Relaxed structures: P63/mcm Ta5N6(0001) on Fm-3m Au(111)

1 cell of Ta5N6(0001) on 3 of Au(111), with [2-1-10] along [1-21]; the film is strained by −2.7% and −2.7% in the plane and +2.1% along its normal. The learned potential PET-MAD placed the film on the substrate, for up to three pairs of terminations. DFT then relaxed up to 6 Å on each side of the interface, with the rest of the substrate held and the rest of the film rigid, and the same atoms of each slab alone.

The interface (15 Au, 18 N and 15 Ta atoms), relaxed in r2SCAN+rVV10:
48
Lattice="0 5.0357 0 -4.361 -2.5178 0 0 0 40.32" pbc="T T F"
Au -4.359 -0.842 6.556
Au -2.906 1.676 6.556
Au -1.452 4.194 6.556
Au -2.907 -0.004 8.984
Au -1.454 2.514 8.984
Au 0 5.032 8.984
Au -2.907 -1.679 11.355
Au -1.454 0.839 11.355
Au 0 3.357 11.355
Au -2.908 1.675 13.715
Au -0.009 1.681 13.706
Au -1.454 4.195 13.716
Au -2.909 0.003 16.168
Au -1.448 2.509 16.168
Au -0.009 5.027 16.164
Ta -2.912 3.344 18.425
N -2.925 -0.067 19.494
N -4.312 2.521 19.493
N -1.5 2.544 19.498
Ta -1.423 -0.814 20.818
Ta -2.895 1.619 20.818
Ta -0.051 1.675 20.819
N -2.911 -0.023 22.189
N -4.356 2.51 22.192
N -1.466 2.513 22.188
Ta -2.913 3.346 23.403
Ta -0.004 3.344 23.431
N -4.346 -0.841 24.718
N -2.927 1.677 24.717
N -1.457 4.163 24.717
Ta -2.876 0.008 26.07
Ta -0.036 0.005 26.069
Ta -1.455 2.467 26.07
N -4.346 -0.841 27.42
N -2.928 1.68 27.421
N -1.457 4.164 27.422
Ta -2.91 3.345 28.741
Ta -0.004 3.343 28.742
N -2.913 -0.022 30.037
N -4.353 2.508 30.037
N -1.463 2.515 30.037
Ta -1.428 -0.819 31.377
Ta -2.895 1.625 31.376
Ta -0.044 1.674 31.376
N -4.32 2.519 32.75
N -1.488 2.534 32.749
N -2.917 -0.057 32.756
Ta -2.91 3.343 33.699

The strained slab of P63/mcm Ta5N6(0001) alone (18 N and 15 Ta atoms), relaxed in r2SCAN+rVV10:
33
Lattice="0 5.0357 0 -4.361 -2.5178 0 0 0 28.8" pbc="T T F"
Ta -2.924 -1.688 6.82
N -2.934 -0.039 7.767
N -4.346 2.513 7.766
N -1.491 2.533 7.769
Ta -1.434 -0.811 9.134
Ta -2.908 1.62 9.134
Ta -0.065 1.679 9.135
N -2.931 -0.03 10.491
N -4.356 2.509 10.493
N -1.48 2.526 10.492
Ta -2.924 3.345 11.752
Ta -0.011 3.345 11.771
N -4.356 -0.84 13.048
N -2.937 1.677 13.047
N -1.468 4.164 13.047
Ta -2.886 0.009 14.4
Ta -0.046 0.006 14.399
Ta -1.465 2.468 14.4
N -4.356 -0.84 15.75
N -2.938 1.681 15.751
N -1.467 4.165 15.752
Ta -2.92 3.346 17.071
Ta -0.014 3.344 17.072
N -2.923 -0.021 18.367
N -1.473 2.516 18.367
N -0.002 5.027 18.367
Ta -1.438 -0.818 19.707
Ta -2.905 1.626 19.706
Ta -0.054 1.675 19.706
N -2.927 -0.057 21.086
N -4.33 2.52 21.08
N -1.498 2.535 21.079
Ta -2.92 3.344 22.029
